Relaxed surfaces of Cu2AlSr (P63/mmc)

Miller indices refer to the conventional cell with roughly a = 4.2 Å, c = 10.2 Å. A slab's termination, or an adsorbate's site, needn't be the most stable one. Unless it was free, the lattice is the bulk crystal's, which may come from another functional.

A (0001) slab (2 Al, 4 Cu and 2 Sr atoms), relaxed in PBEsol with the first 4 atoms held:
8
Lattice="4.2385 0 0 -2.1193 3.6707 0 0 0 23.7012" pbc="T T F"
Cu 0 2.447 10.012
Al 0 0 10.353
Cu 2.119 1.224 10.694
Sr 0 2.447 13.007
Sr 2.119 1.224 7.83
Cu 2.119 1.224 15.468
Al 0 0 15.634
Cu 0 2.447 15.847

A (0001) slab (4 Al, 8 Cu and 4 Sr atoms), relaxed in PBEsol:
16
Lattice="4.2385 0 0 0 7.3414 0 0 0 26.0137" pbc="T T F"
Sr 2.119 1.168 8.014
Cu 0 2.429 10.003
Cu 2.119 6.138 10.117
Al 2.119 3.681 10.356
Al 0 7.34 10.407
Cu 0 4.889 10.458
Cu 2.119 1.245 10.828
Sr 0 2.476 12.996
Sr 2.119 6.147 13.017
Cu 0 4.915 15.185
Cu 2.119 1.218 15.556
Al 2.119 3.669 15.606
Al 0 0.01 15.657
Cu 0 2.467 15.897
Cu 2.119 6.099 16.011
Sr 0 4.838 18

A (10-13) slab (16 Al, 32 Cu and 16 Sr atoms), relaxed in PBEsol:
64
Lattice="8.4771 0 0 2.1193 15.2943 0 0 0 25.5893" pbc="T T F"
Al 8.478 3.9 8.104
Cu 4.238 11.163 8.717
Cu 8.477 11.167 8.718
Sr 2.098 6.441 8.764
Sr 6.378 6.436 8.759
Cu 2.125 3.064 8.94
Cu 6.354 3.062 8.938
Al 2.12 10.083 9.056
Al 6.357 10.087 9.071
Sr 2.12 13.595 9.127
Cu 8.478 1.71 9.221
Cu 4.239 1.821 9.235
Sr 6.358 13.596 9.154
Cu 4.238 8.834 9.559
Cu 8.477 8.851 9.577
Al 2.132 1 10.228
Al 6.347 0.997 10.224
Cu 2.119 8.469 10.914
Cu 6.358 8.457 10.911
Cu 8.478 0.336 11.295
Cu 4.24 0.355 11.33
Sr 4.239 3.786 11.343
Sr 8.477 3.755 11.366
Al 4.237 7.318 11.487
Al 8.478 7.322 11.494
Sr 4.232 11.003 11.741
Sr 8.483 11.006 11.745
Cu 4.239 14.289 11.659
Cu 8.477 14.288 11.657
Cu 2.121 6.236 12.105
Cu 6.356 6.238 12.111
Al 2.119 13.722 12.812
Al 6.358 13.66 12.777
Cu 4.237 5.852 13.484
Cu 8.479 5.851 13.478
Sr 2.125 1.085 13.848
Sr 6.352 1.082 13.845
Cu 4.238 13.093 13.931
Cu 8.477 13.094 13.932
Al 2.121 4.77 14.102
Al 6.357 4.766 14.095
Sr 2.119 8.302 14.246
Sr 6.357 8.333 14.223
Cu 2.118 11.734 14.26
Cu 6.357 11.753 14.294
Cu 4.239 3.619 14.675
Cu 8.477 3.631 14.678
Al 4.226 11.088 15.361
Al 8.488 11.091 15.365
Cu 6.358 3.237 16.013
Cu 2.12 3.254 16.03
Cu 2.119 10.267 16.354
Cu 6.357 10.378 16.368
Sr 2.119 13.787 16.435
Al 4.238 2.005 16.534
Al 8.478 2.001 16.518
Sr 6.357 13.788 16.462
Cu 4.233 9.025 16.649
Cu 8.481 9.026 16.651
Sr 4.26 5.647 16.825
Sr 8.457 5.652 16.83
Cu 2.12 0.925 16.872
Cu 6.358 0.921 16.872
Al 6.357 8.188 17.485

A (11-24) slab (14 Al, 28 Cu and 14 Sr atoms), relaxed in PBEsol:
56
Lattice="7.3414 0 0 0 13.5835 0 0 0 25.7612" pbc="T T F"
Cu 1.205 2.59 7.847
Cu 6.136 9.382 7.847
Sr 4.911 6.274 7.921
Sr 2.43 13.066 7.921
Al 3.647 2.989 8.063
Al 3.695 9.781 8.063
Cu 6.1 3.089 8.236
Cu 1.241 9.881 8.236
Cu 4.851 1.228 9.379
Cu 2.49 8.019 9.379
Al 7.314 1.499 9.616
Sr 1.21 4.953 9.575
Al 0.027 8.291 9.616
Sr 6.132 11.745 9.575
Cu 2.446 1.768 9.839
Cu 4.896 8.56 9.839
Cu 6.127 6.679 10.99
Cu 1.215 13.471 10.99
Al 3.669 0.12 11.217
Sr 4.909 3.601 11.207
Al 3.672 6.911 11.217
Sr 2.432 10.393 11.207
Cu 6.102 0.447 11.462
Cu 1.239 7.239 11.462
Cu 2.437 5.377 12.679
Cu 4.905 12.168 12.679
Sr 1.244 2.252 12.881
Al 0 5.648 12.881
Sr 6.097 9.044 12.881
Al 0 12.44 12.881
Cu 4.905 5.919 13.082
Cu 2.437 12.711 13.082
Cu 6.102 4.057 14.3
Cu 1.239 10.849 14.3
Al 3.669 4.385 14.544
Al 3.672 11.176 14.544
Sr 4.909 0.903 14.554
Sr 2.432 7.695 14.554
Cu 1.215 4.617 14.772
Cu 6.127 11.408 14.772
Cu 2.446 2.736 15.922
Cu 4.896 9.528 15.922
Al 7.314 3.005 16.145
Al 0.027 9.797 16.145
Sr 6.132 6.343 16.186
Sr 1.21 13.134 16.186
Cu 4.851 3.277 16.382
Cu 2.49 10.069 16.382
Cu 6.1 1.415 17.525
Cu 1.241 8.207 17.525
Al 3.647 1.515 17.698
Al 3.695 8.307 17.698
Sr 2.43 5.022 17.841
Sr 4.911 11.814 17.841
Cu 1.205 1.914 17.914
Cu 6.136 8.706 17.914
